Relaxed structures from a DFT study of an O vacancy near the interface of Al2O3 on Al0.25Ga0.75N(0001)

They can include metastable forms and reference structures, such as a clean host or a free molecule. Learned potentials proposed many of the starting structures, and made any amorphous part.

A periodic cell (Al71Ga56H4N75O78, charge +2), relaxed in r2SCAN:
284
Lattice="11.4785 0 0 -0.4415 11.47 0 -0.3357 -0.4538 23.5157" pbc="T T T"
N 3.529 0.863 0.018
N 5.598 3.171 0.022
N 8.737 2.386 0.137
N 2.551 3.984 0.121
N 10.964 4.777 0.09
N 7.858 5.486 0.051
N 4.753 6.327 0.091
N 0.836 10.07 0.063
N 0.369 1.664 0.169
N 6.944 8.607 0.207
N 4.013 9.299 0.173
N 9.075 10.87 0.172
N 6.545 0.157 0.285
N 1.754 7.063 0.255
N 10.053 7.818 0.294
Al 5.195 1.458 0.74
Ga 2.193 2.157 0.722
Ga 10.491 2.992 0.74
Ga 7.37 3.702 0.691
Ga 4.343 4.472 0.734
Ga 2.597 10.601 0.749
Ga 10.933 11.316 0.735
Al 8.304 0.692 0.83
Ga 1.23 5.238 0.798
Ga 9.595 5.98 0.805
Ga 6.554 6.733 0.789
Al 3.505 7.563 0.801
Ga 0.37 8.327 0.843
Ga 8.726 9.092 0.897
Al 5.677 9.85 0.867
N 8.254 0.664 2.718
N 5.184 1.391 2.668
N 2.161 2.154 2.688
N 10.521 2.961 2.69
N 7.405 3.72 2.678
N 4.327 4.498 2.692
N 1.244 5.294 2.746
N 6.528 6.792 2.721
N 3.41 7.552 2.693
N 5.666 9.888 2.737
N 2.569 10.651 2.701
N 10.939 11.356 2.693
N 9.617 6.004 2.754
N 0.398 8.293 2.777
N 8.736 9.083 2.801
Al 6.517 0.18 3.335
Al 3.453 0.92 3.329
Ga 0.365 1.681 3.334
Ga 8.741 2.459 3.34
Ga 5.643 3.197 3.317
Ga 2.556 3.969 3.328
Ga 3.876 9.349 3.349
Ga 10.955 4.736 3.378
Ga 7.841 5.493 3.361
Ga 4.755 6.282 3.353
Al 1.691 7.036 3.362
Ga 10.077 7.794 3.385
Ga 6.961 8.576 3.402
Ga 0.807 10.109 3.369
Ga 9.17 10.885 3.39
N 6.525 0.173 5.234
N 3.407 0.89 5.245
N 0.31 1.715 5.298
N 8.779 2.47 5.303
N 5.644 3.216 5.274
N 2.546 3.974 5.284
N 10.924 4.703 5.338
N 7.809 5.543 5.311
N 4.795 6.313 5.307
N 1.666 7.033 5.264
N 10.032 7.834 5.333
N 6.99 8.556 5.35
N 3.841 9.378 5.295
N 0.823 10.123 5.322
N 9.171 10.833 5.339
Ga 8.285 0.677 5.926
Ga 5.178 1.426 5.895
Ga 2.098 2.188 5.931
Al 10.501 2.954 5.941
Ga 7.416 3.732 5.919
Ga 4.317 4.504 5.894
Ga 1.22 5.251 5.944
Ga 9.603 6.023 5.928
Al 6.53 6.803 5.917
Ga 3.425 7.575 5.921
Ga 0.345 8.323 5.933
Al 8.732 9.082 5.936
Ga 5.635 9.863 5.916
Al 2.549 10.626 5.915
Ga 11.388 -0.086 5.954
N 5.161 1.445 7.849
N 4.262 4.498 7.84
N 6.528 6.809 7.81
N 8.741 9.098 7.838
N 2.562 10.604 7.819
N -0.067 -0.049 7.918
N 8.279 0.706 7.888
N 2.055 2.231 7.918
N 10.488 2.909 7.859
N 7.435 3.708 7.881
N 1.237 5.226 7.928
N 9.604 6.019 7.876
N 3.42 7.619 7.877
N 0.334 8.315 7.891
N 5.58 9.869 7.869
Ga 5.625 3.236 8.438
Ga 4.752 6.303 8.422
Ga 6.497 0.187 8.504
Ga 3.395 0.921 8.494
Al 0.323 1.697 8.526
Al 8.739 2.449 8.467
Al 2.559 3.977 8.478
Ga 10.891 4.726 8.512
Ga 7.832 5.531 8.494
Ga 1.662 7.048 8.51
Ga 10.042 7.798 8.523
Ga 6.954 8.616 8.463
Al 3.848 9.375 8.473
Ga 0.802 10.097 8.525
Ga 9.184 10.885 8.504
N 4.753 6.289 10.349
N 8.758 2.466 10.36
N 5.596 3.273 10.383
N 2.628 3.996 10.405
N 6.923 8.695 10.413
N 3.839 9.409 10.377
N 6.449 0.195 10.473
N 3.369 0.891 10.473
N 0.295 1.703 10.486
N 10.838 4.714 10.498
N 7.794 5.553 10.465
N 1.659 7.025 10.502
N 10.032 7.774 10.489
N 0.838 10.056 10.499
N 9.2 10.888 10.46
Ga 7.396 3.72 10.928
Ga 1.195 5.199 10.917
Ga 5.126 1.512 11.022
Ga 2.088 2.226 11.026
Al 10.437 2.941 11.039
Al 4.371 4.566 10.975
Ga 6.476 6.875 11.005
Ga 3.463 7.595 10.972
Ga 8.725 9.12 11.036
Al 5.573 9.904 11.011
Ga -0.067 -0.155 11.144
Ga 8.262 0.684 11.081
Ga 0.318 8.274 11.136
Al 2.544 10.604 11.105
Ga 9.508 6.036 11.236
H 8.266 0.682 12.618
O 4.711 4.759 12.741
O 7.356 3.414 12.78
O 1.04 4.977 12.771
O 3.78 7.44 12.797
O 6.522 7.365 12.802
O 5.289 9.875 12.759
O 4.781 2.013 12.864
O 10.41 2.973 12.88
O 9.007 9 12.897
O 2.583 10.797 12.906
O 1.915 2.388 12.979
O -0.242 10.806 12.97
O 8.962 6.202 13.123
O 0.161 7.932 13.069
Al 0.557 3.439 13.618
Al 5.71 3.403 13.622
Al 8.069 7.699 13.634
Al 5.194 8.269 13.703
Al 8.783 2.905 13.774
Al 3.85 5.959 13.788
Al 0.738 6.403 13.794
Al 10.59 9.336 13.874
Al 4.144 10.741 13.859
Al 3.371 2.158 13.974
Al 1.611 -0.263 14.167
O 8.728 1.33 14.642
O 2.292 6.159 14.682
O 5.586 0.362 14.834
O 4.117 3.585 14.822
O 11.014 5.646 14.776
Al 9.236 5.792 14.936
O 4.19 9.289 14.902
O 3.152 0.68 14.987
O 0.471 0.871 15.031
O 4.91 6.707 14.957
O 6.859 8.468 14.965
O 6.662 2.893 15.114
O 9.008 4.006 15.097
O 0.774 9.701 15.103
O 9.534 10.217 15.125
Al 10.193 0.473 15.262
O 9.244 7.714 15.284
Al 7.091 1.052 15.426
O 0.774 3.434 15.367
O 7.425 5.821 15.672
Al 8.104 9.435 15.879
Al 6.257 7.062 15.986
Al 7.479 4.082 16.239
Al 4.572 0.741 16.358
Al -0.173 4.783 16.354
O 7.364 10.972 16.362
Al 0.574 1.974 16.545
Al 2.291 6.312 16.452
Al 4.352 3.876 16.563
Al 4.025 9.014 16.596
Al 1.011 9.111 16.722
O 10.366 1.258 16.805
O 2.515 8.068 16.761
O 9.673 5.711 16.908
O 6.208 1.276 17.065
O 3.888 2.268 17.093
O 0.734 6.069 17.088
Al 9.584 7.485 17.158
O 5.913 4.393 17.261
O 3.288 5.126 17.302
O 10.845 8.753 17.32
O 4.005 10.643 17.319
O 5.309 7.848 17.371
O -0.212 3.408 17.549
O 7.99 8.481 17.51
O 8.473 3.656 17.714
Al 7.249 0.211 17.893
O 1.619 1.371 17.944
Al 9.626 2.362 17.952
O 1.535 9.809 18.326
O 8.53 1.053 18.647
Al 9.085 5.191 18.614
Al 3.312 2.23 18.764
Al 10.608 9.466 18.93
O 6.093 10.384 18.918
O 9.689 7.024 18.964
Al 4.821 7.482 19.033
Al 1.701 -0.024 19.071
Al 5.916 4.447 19.07
Al 7.521 9.31 19.12
O -0.012 -0.327 19.199
O 2.121 3.563 19.186
Al 2.89 5.173 19.241
Al 4.246 10.584 19.214
Al 0.3 3.354 19.332
O 3.722 8.784 19.255
O 8.997 10.108 19.299
O 3.501 0.514 19.417
O 4.649 5.822 19.362
O 1.753 6.579 19.403
O 10.536 2.115 19.507
O 4.807 3.12 19.53
O 10.671 4.807 19.532
Al 1.94 8.385 19.522
Al 9.921 0.446 19.597
O 7.505 5.149 19.569
Al -0.156 6.55 19.678
O 0.165 8.432 19.941
O 1.709 -0.397 21.013
O 7.358 9.284 20.997
O 6.716 1.916 21.202
O 0.579 3.486 21.214
O 3.055 5 21.16
O 5.064 7.582 21.218
O 4.117 10.554 21.151
O 9.269 0.483 21.278
O 2.131 8.575 21.331
O 3.423 2.169 21.43
Al 5.24 2.787 21.434
O 8.937 3.734 21.448
O 5.827 4.602 21.387
Al 7.609 4.992 21.536
O 10.881 6.266 21.452
O 8.035 6.795 21.55
Al 3.247 0.36 21.584
O 10.102 9.154 21.627
Al 10.617 4.434 21.685
Al 4.522 5.759 21.742
Al 0.542 9.505 21.667
Al 8.335 1.996 21.763
Al 2.256 3.519 21.767
Al 3.759 8.949 21.837
Al 8.719 10.272 21.818
Al 6.737 7.944 21.922
Al 9.682 7.427 21.979
H 0.03 1.218 22.662
H 6.194 -0.281 22.774
H 1.366 6.617 22.751

A periodic cell (Al71Ga56H4N75O78, charge +2), relaxed in r2SCAN:
284
Lattice="11.4785 0 0 -0.4415 11.47 0 -0.3357 -0.4538 23.5157" pbc="T T T"
N 3.467 0.9 0.04
N 7.845 5.545 0.02
N 8.673 2.409 0.15
N 2.518 4.009 0.1
N 10.915 4.78 0.073
N 4.743 6.346 0.068
N 0.815 10.089 0.077
N 9.066 10.904 0.141
N 0.33 1.687 0.172
N 1.727 7.079 0.247
N 3.985 9.32 0.228
N 10.023 7.83 0.337
N 6.91 8.64 0.292
N 6.504 0.174 0.458
Ga 2.142 2.19 0.739
Ga 10.456 3.002 0.746
Ga 7.343 3.755 0.695
Ga 4.315 4.501 0.709
Ga 10.894 11.329 0.732
Al 5.147 1.483 0.772
Ga 1.192 5.254 0.785
Ga 9.575 6.001 0.824
Ga 6.539 6.777 0.793
Al 3.483 7.569 0.808
Ga 2.559 10.622 0.78
Al 8.302 0.694 0.871
Ga 0.348 8.349 0.853
Ga 8.71 9.147 0.913
Al 5.639 9.849 0.972
N 8.25 0.68 2.749
N 5.158 1.418 2.688
N 2.14 2.174 2.695
N 10.501 2.973 2.688
N 7.386 3.741 2.667
N 4.312 4.511 2.666
N 1.225 5.306 2.731
N 6.516 6.802 2.727
N 3.395 7.557 2.696
N 2.554 10.668 2.721
N 10.927 11.37 2.696
N 9.604 6.011 2.761
N 0.389 8.306 2.782
N 8.727 9.104 2.818
N 5.641 9.893 2.816
Al 3.431 0.939 3.348
Ga 0.347 1.691 3.34
Ga 8.726 2.477 3.349
Ga 5.625 3.219 3.323
Ga 2.543 3.986 3.326
Al 6.503 0.2 3.356
Ga 10.944 4.744 3.383
Ga 7.828 5.508 3.37
Ga 4.744 6.291 3.353
Al 1.678 7.044 3.364
Ga 10.067 7.809 3.387
Ga 6.958 8.582 3.424
Ga 3.848 9.354 3.38
Ga 0.79 10.124 3.38
Ga 9.167 10.9 3.412
N 6.523 0.189 5.249
N 3.402 0.899 5.255
N 0.309 1.722 5.297
N 8.78 2.482 5.302
N 5.642 3.227 5.27
N 2.548 3.983 5.276
N 10.93 4.706 5.334
N 7.812 5.547 5.311
N 4.795 6.318 5.3
N 1.668 7.036 5.26
N 10.037 7.839 5.331
N 3.833 9.384 5.315
N 0.822 10.131 5.327
N 6.994 8.562 5.364
N 9.174 10.842 5.352
Ga 8.288 0.686 5.933
Ga 5.174 1.439 5.904
Ga 2.095 2.199 5.938
Al 10.504 2.958 5.944
Ga 7.415 3.736 5.921
Ga 4.317 4.512 5.894
Ga 1.226 5.258 5.947
Ga 9.61 6.027 5.924
Al 6.531 6.806 5.915
Ga 3.426 7.577 5.926
Ga 0.352 8.329 5.934
Al 8.741 9.087 5.939
Ga 5.634 9.873 5.919
Al 2.545 10.635 5.93
Ga -0.086 -0.079 5.965
N 4.277 4.498 7.831
N 6.54 6.802 7.799
N 8.765 9.098 7.832
N 2.572 10.608 7.828
N -0.05 -0.05 7.92
N 8.295 0.708 7.888
N 5.167 1.452 7.852
N 2.063 2.234 7.918
N 10.504 2.905 7.854
N 7.447 3.699 7.87
N 1.26 5.228 7.923
N 9.627 6.012 7.864
N 3.439 7.62 7.873
N 0.358 8.316 7.885
N 5.593 9.875 7.869
Ga 5.637 3.241 8.444
Ga 4.766 6.298 8.42
Ga 6.974 8.612 8.437
Ga 6.509 0.198 8.498
Ga 3.402 0.926 8.505
Al 0.337 1.691 8.538
Al 8.757 2.45 8.466
Al 2.581 3.974 8.482
Ga 10.918 4.718 8.504
Ga 7.851 5.521 8.469
Ga 1.686 7.052 8.513
Ga 10.069 7.792 8.509
Al 3.861 9.376 8.473
Ga 0.815 10.096 8.539
Ga 9.203 10.885 8.504
N 4.782 6.278 10.339
N 8.789 2.466 10.353
N 5.62 3.278 10.384
N 2.667 3.987 10.398
N 7.832 5.53 10.421
N 6.959 8.681 10.373
N 3.865 9.409 10.374
N 6.47 0.207 10.463
N 3.379 0.895 10.48
N 0.312 1.682 10.492
N 10.892 4.692 10.48
N 1.706 7.029 10.494
N 10.078 7.756 10.462
N 0.862 10.048 10.509
N 9.226 10.883 10.455
Ga 7.423 3.713 10.925
Ga 1.246 5.2 10.9
Ga 5.134 1.522 11.023
Ga 2.093 2.233 11.048
Al 10.47 2.929 11.045
Al 4.399 4.567 10.999
Ga 6.521 6.853 10.952
Ga 3.51 7.59 10.987
Ga 8.762 9.104 10.998
Al 5.62 9.898 10.953
Ga 8.289 0.684 11.065
Ga 0.355 8.26 11.143
Al 2.567 10.604 11.107
Ga -0.047 -0.179 11.182
Ga 9.559 6.001 11.169
H 8.317 0.703 12.601
O 1.155 4.999 12.74
O 6.628 7.284 12.738
O 5.414 9.856 12.696
O 4.743 2.064 12.847
O 7.367 3.373 12.772
O 4.771 4.779 12.765
O 3.901 7.436 12.797
O 9.079 8.956 12.832
O 10.422 2.973 12.882
O 2.634 10.796 12.913
O 1.87 2.438 12.976
O 9.04 6.092 13.021
O -0.216 10.736 13.004
O 0.248 7.898 13.068
Al 5.723 3.403 13.621
Al 8.188 7.623 13.55
Al 0.53 3.549 13.665
Al 5.368 8.245 13.66
Al 4.239 10.686 13.75
Al 8.788 2.834 13.754
Al 0.834 6.383 13.791
Al 3.993 6.008 13.85
Al 10.593 9.21 13.92
Al 3.324 2.225 13.959
Al 1.175 11.189 14.195
O 8.692 1.259 14.637
O 5.558 0.381 14.741
O -0.353 5.396 14.656
O 2.394 6.175 14.697
Al 9.339 5.686 14.805
O 6.985 8.505 14.773
O 4.277 9.254 14.778
O 4.133 3.601 14.851
O 3.078 0.788 14.997
O 5.076 6.777 15.017
O 9.596 7.589 15.02
O 0.44 0.812 15.065
O 6.669 2.895 15.111
O 9.05 3.924 15.085
O 9.509 10.172 15.131
O 0.82 9.694 15.165
Al 10.178 0.428 15.254
Al 7.051 1.043 15.419
O 0.853 3.359 15.411
O 7.527 5.809 15.547
Al 8.044 9.485 15.837
Al 6.55 7.202 16.045
Al 4.505 0.785 16.232
Al 7.508 4.102 16.194
Al -0.126 4.717 16.35
Al 4.051 8.912 16.421
O 7.243 10.914 16.409
Al 0.534 1.928 16.547
Al 2.326 6.319 16.461
Al 4.363 3.877 16.591
O 10.295 1.249 16.788
O 2.521 8.074 16.79
Al 1.011 9.16 16.807
O 9.743 5.678 16.86
Al 9.687 7.466 16.924
O 6.137 1.251 17
O 0.751 6.056 17.017
O 8.015 8.141 17.02
O 3.883 10.603 17.046
O 3.843 2.273 17.133
O 5.933 4.415 17.267
O 5.347 7.956 17.344
O 3.308 5.142 17.358
O 10.851 8.765 17.37
O -0.239 3.378 17.557
O 8.456 3.669 17.721
Al 7.105 0.156 17.921
O 1.519 1.352 18.014
Al 9.564 2.321 17.96
O 1.687 9.875 18.411
O 8.427 1 18.65
Al 9.083 5.234 18.553
Al 3.223 2.205 18.776
Al 3.779 10.561 18.795
O 9.738 7.131 18.901
Al 4.925 7.592 19.006
Al 1.45 -0.051 19.128
Al 5.921 4.5 19.07
Al 10.193 9.174 19.07
O -0.659 10.909 19.057
O 5.564 10.901 19.136
O 2.097 3.579 19.214
Al 2.885 5.205 19.242
Al 0.246 3.318 19.322
O 3.728 8.807 19.323
O 4.681 5.92 19.409
O 1.707 6.584 19.428
O 3.361 0.499 19.48
O 10.513 2.017 19.48
O 10.621 4.813 19.519
Al 9.804 0.323 19.579
O 4.853 3.108 19.567
O 7.52 5.225 19.573
Al 1.914 8.386 19.574
Al -0.189 6.562 19.702
O 8.738 10.007 19.769
O 0.14 8.447 19.991
Al 6.247 -0.258 20.838
O 1.544 -0.331 21.033
O 3.066 5.014 21.148
O 0.516 3.494 21.202
O 9.247 0.583 21.303
O 6.565 1.482 21.262
O 5.035 7.675 21.293
O 3.361 2.191 21.419
Al 5.163 2.779 21.437
O 8.809 3.72 21.428
O 5.842 4.573 21.376
O 2.123 8.691 21.352
O 4.155 10.695 21.419
Al 7.579 5.124 21.517
O 10.746 6.251 21.451
O 7.921 7.035 21.532
O 6.838 9.908 21.529
Al 3.107 0.407 21.622
Al 2.203 3.56 21.745
Al 10.536 4.419 21.67
Al 4.54 5.798 21.708
O 10.076 9.135 21.715
Al 0.46 9.513 21.677
Al 8.674 10.306 21.673
Al 8.303 1.991 21.808
Al 3.743 8.984 21.904
Al 9.616 7.455 22.037
Al 6.644 8.19 21.992
H -0.013 1.236 22.666
H 1.346 6.637 22.742
H 6.204 -0.421 22.976
N 5.247 2.727 23.49

A periodic cell (Al71Ga56H4N75O78, charge +2), relaxed in HSE06:
284
Lattice="11.4785 0 0 -0.4415 11.47 0 -0.3357 -0.4538 23.5157" pbc="T T T"
N 5.605 3.168 0.018
N 7.87 5.535 0.045
N 3.492 0.918 0.083
N 2.534 4.015 0.091
N 10.942 4.783 0.073
N 4.747 6.324 0.11
N 0.836 10.125 0.149
N 9.118 10.861 0.091
N 0.348 1.694 0.19
N 8.699 2.388 0.167
N 1.739 7.089 0.24
N 3.975 9.332 0.188
N 10.067 7.837 0.261
N 6.927 8.622 0.28
N 6.519 0.161 0.464
Ga 7.366 3.741 0.711
Ga 4.33 4.492 0.727
Al 8.325 0.658 0.843
Al 5.175 1.482 0.808
Ga 2.161 2.204 0.753
Ga 10.472 3.008 0.754
Ga 1.215 5.261 0.783
Ga 9.602 6.013 0.803
Ga 6.549 6.768 0.798
Al 3.497 7.577 0.801
Ga 2.606 10.635 0.812
Ga 10.904 11.35 0.765
Ga 0.366 8.352 0.851
Ga 8.727 9.113 0.876
Al 5.645 9.83 0.947
N 8.268 0.661 2.73
N 5.173 1.416 2.714
N 2.15 2.178 2.709
N 10.512 2.976 2.695
N 7.402 3.735 2.681
N 4.32 4.504 2.685
N 1.238 5.307 2.731
N 9.62 6.02 2.746
N 6.527 6.794 2.733
N 3.404 7.562 2.694
N 2.57 10.671 2.744
N 10.933 11.375 2.714
N 0.398 8.308 2.779
N 8.744 9.093 2.79
N 5.649 9.879 2.8
Al 6.516 0.186 3.344
Ga 8.737 2.463 3.342
Ga 5.639 3.219 3.335
Ga 2.553 3.99 3.338
Al 3.442 0.942 3.363
Ga 0.357 1.698 3.351
Ga 10.954 4.75 3.379
Ga 7.845 5.507 3.365
Ga 4.752 6.29 3.35
Al 1.688 7.046 3.361
Ga 10.079 7.808 3.387
Ga 6.973 8.576 3.409
Ga 3.862 9.351 3.384
Ga 0.802 10.124 3.383
Ga 9.174 10.884 3.408
N 6.53 0.182 5.24
N 3.405 0.902 5.268
N 0.313 1.723 5.307
N 8.784 2.475 5.299
N 5.647 3.228 5.281
N 2.549 3.985 5.286
N 10.932 4.708 5.332
N 7.821 5.546 5.309
N 4.796 6.317 5.302
N 1.67 7.036 5.259
N 10.043 7.838 5.329
N 3.838 9.379 5.317
N 0.825 10.13 5.329
N 9.179 10.836 5.348
N 7.001 8.559 5.354
Ga 8.293 0.681 5.926
Ga 5.184 1.435 5.897
Ga 2.097 2.204 5.945
Al 10.505 2.961 5.942
Ga 7.423 3.735 5.918
Ga 4.319 4.513 5.899
Ga 1.226 5.258 5.95
Ga 9.615 6.027 5.926
Al 6.535 6.803 5.909
Ga 3.427 7.574 5.927
Ga 0.356 8.328 5.935
Al 8.745 9.082 5.937
Ga 5.639 9.867 5.912
Al 2.55 10.632 5.926
Ga -0.084 -0.08 5.963
N 5.169 1.451 7.847
N 4.267 4.498 7.838
N 6.536 6.8 7.795
N 8.764 9.096 7.83
N 2.569 10.606 7.824
N -0.052 -0.05 7.918
N 8.292 0.706 7.879
N 2.062 2.239 7.927
N 10.501 2.911 7.855
N 7.445 3.702 7.869
N 1.251 5.229 7.926
N 9.63 6.013 7.866
N 3.428 7.612 7.876
N 0.357 8.313 7.887
N 5.588 9.87 7.86
Ga 5.631 3.243 8.435
Ga 4.76 6.298 8.42
Ga 6.97 8.611 8.426
Ga 6.507 0.19 8.486
Ga 3.403 0.924 8.488
Al 0.331 1.694 8.53
Al 8.754 2.448 8.457
Al 2.568 3.985 8.493
Ga 10.916 4.721 8.515
Ga 7.854 5.525 8.464
Ga 1.676 7.046 8.527
Ga 10.069 7.793 8.512
Al 3.855 9.369 8.463
Ga 0.813 10.093 8.532
Ga 9.199 10.886 8.495
N 8.779 2.463 10.343
N 4.77 6.279 10.34
N 6.462 0.194 10.448
N 5.608 3.284 10.375
N 2.638 4.002 10.421
N 7.831 5.54 10.416
N 6.95 8.682 10.36
N 3.847 9.394 10.365
N 9.216 10.884 10.445
N 3.38 0.893 10.46
N 0.307 1.687 10.486
N 10.878 4.698 10.495
N 1.681 7.016 10.513
N 10.072 7.761 10.466
N 0.851 10.046 10.5
Ga 7.417 3.721 10.899
Ga 6.512 6.855 10.936
Al 5.602 9.886 10.941
Ga 5.14 1.515 10.992
Ga 2.095 2.226 11.014
Al 10.457 2.93 11.036
Al 4.382 4.57 11.003
Ga 1.214 5.202 10.97
Ga 3.486 7.577 10.992
Ga 8.75 9.106 10.989
Ga 8.278 0.681 11.053
Al 2.557 10.604 11.085
Ga -0.056 -0.174 11.154
Ga 9.548 6.016 11.188
Ga 0.344 8.262 11.162
H 8.281 0.707 12.595
O 7.375 3.425 12.744
O 6.596 7.281 12.716
O 5.355 9.819 12.677
O 4.787 2.041 12.812
O 4.701 4.759 12.778
O 1.039 5.003 12.842
O 3.8 7.386 12.812
O 9.055 8.963 12.822
O 10.426 2.966 12.875
O 2.607 10.815 12.888
O 1.918 2.42 12.962
O -0.232 10.768 12.977
O 9.066 6.142 13.054
O 0.24 7.925 13.098
Al 0.563 3.429 13.644
Al 5.729 3.408 13.589
Al 8.131 7.652 13.556
Al 5.303 8.205 13.652
Al 4.207 10.672 13.733
Al 8.778 2.897 13.759
Al 3.384 2.164 13.919
Al 3.912 5.979 13.897
Al 0.84 6.429 13.886
Al 10.569 9.27 13.895
Al 1.594 -0.259 14.171
O 8.718 1.313 14.619
O 5.56 0.363 14.711
O 6.891 8.531 14.741
O 4.176 9.238 14.745
O 4.176 3.515 14.836
Al 9.324 5.792 14.853
O 2.351 6.135 14.869
O 5.072 6.749 14.943
O 3.086 0.755 14.972
O 0.437 0.91 14.986
O 6.732 2.896 15.043
O -0.336 5.761 14.966
O 9.095 4.015 15.058
O 9.384 7.676 15.085
O 9.472 10.215 15.069
Al 10.181 0.454 15.215
O 0.709 9.768 15.177
Al 7.068 1.034 15.37
O 0.747 3.451 15.406
O 7.489 5.834 15.598
Al 8.019 9.469 15.772
Al 6.445 7.231 16.042
Al 4.525 0.76 16.207
Al 7.521 4.105 16.153
O 7.268 10.94 16.348
Al 3.873 8.927 16.379
Al 0.521 1.957 16.525
Al -0.191 4.771 16.463
Al 4.4 3.808 16.563
Al 2.233 6.293 16.698
O 2.312 8.101 16.717
O 10.34 1.195 16.782
Al 0.84 9.207 16.824
O 6.161 1.255 16.949
O 9.679 5.704 16.947
Al 9.447 7.5 17.018
O 7.8 8.19 17.034
O 3.885 10.611 17.047
O 3.85 2.222 17.118
O 5.968 4.328 17.23
O 3.356 5.046 17.329
O 5.071 7.888 17.265
O 10.667 8.789 17.359
O -0.257 3.338 17.558
O 0.73 5.9 17.563
O 8.459 3.584 17.658
Al 7.155 0.175 17.87
O 1.503 1.369 18.018
Al 9.601 2.266 17.953
O 1.632 9.897 18.366
O 8.487 0.959 18.626
Al 8.983 5.104 18.552
Al 3.216 2.191 18.751
Al 4.437 7.433 18.846
Al 3.918 10.652 18.8
O 9.532 7.124 18.917
Al 5.982 4.44 19.02
Al 1.495 -0.042 19.143
O 2.71 6.854 19.076
O 5.639 11.028 19.141
O 2.13 3.576 19.231
Al 3.157 5.09 19.239
Al 10.242 9.093 19.17
O -0.59 10.829 19.211
Al 0.271 3.272 19.314
O 4.911 5.835 19.404
Al -0.367 6.421 19.399
O 3.373 0.51 19.46
O 10.557 1.957 19.475
O 10.525 4.705 19.468
Al 1.993 8.451 19.491
O 3.826 9.008 19.453
Al 9.839 0.277 19.587
O 4.829 3.14 19.559
O 7.55 5.053 19.626
O 0.283 8.046 19.608
O 8.759 9.976 19.78
Al 6.3 -0.244 20.857
O 1.602 -0.25 21.095
O 3.092 5.042 21.129
O 0.536 3.505 21.177
O 9.242 0.555 21.296
O 6.591 1.504 21.282
O 10.749 6.186 21.319
O 2.049 8.751 21.301
O 3.407 2.213 21.447
O 4.968 7.627 21.421
Al 5.193 2.794 21.479
O 8.837 3.686 21.476
O 5.849 4.542 21.477
O 7.941 7.017 21.528
O 10.277 9.082 21.516
O 6.854 9.882 21.526
O 4.199 10.752 21.461
Al 7.588 5.085 21.55
Al 8.701 10.267 21.634
Al 3.172 0.444 21.679
Al 2.227 3.578 21.727
Al 10.547 4.402 21.668
Al 4.569 5.807 21.749
Al 8.325 1.972 21.828
Al 3.732 8.991 21.823
Al 0.55 9.656 21.813
Al 9.685 7.415 21.944
Al 6.622 8.154 21.963
H 0.009 1.24 22.686
H 1.352 6.647 22.737
H 6.12 -0.415 22.982
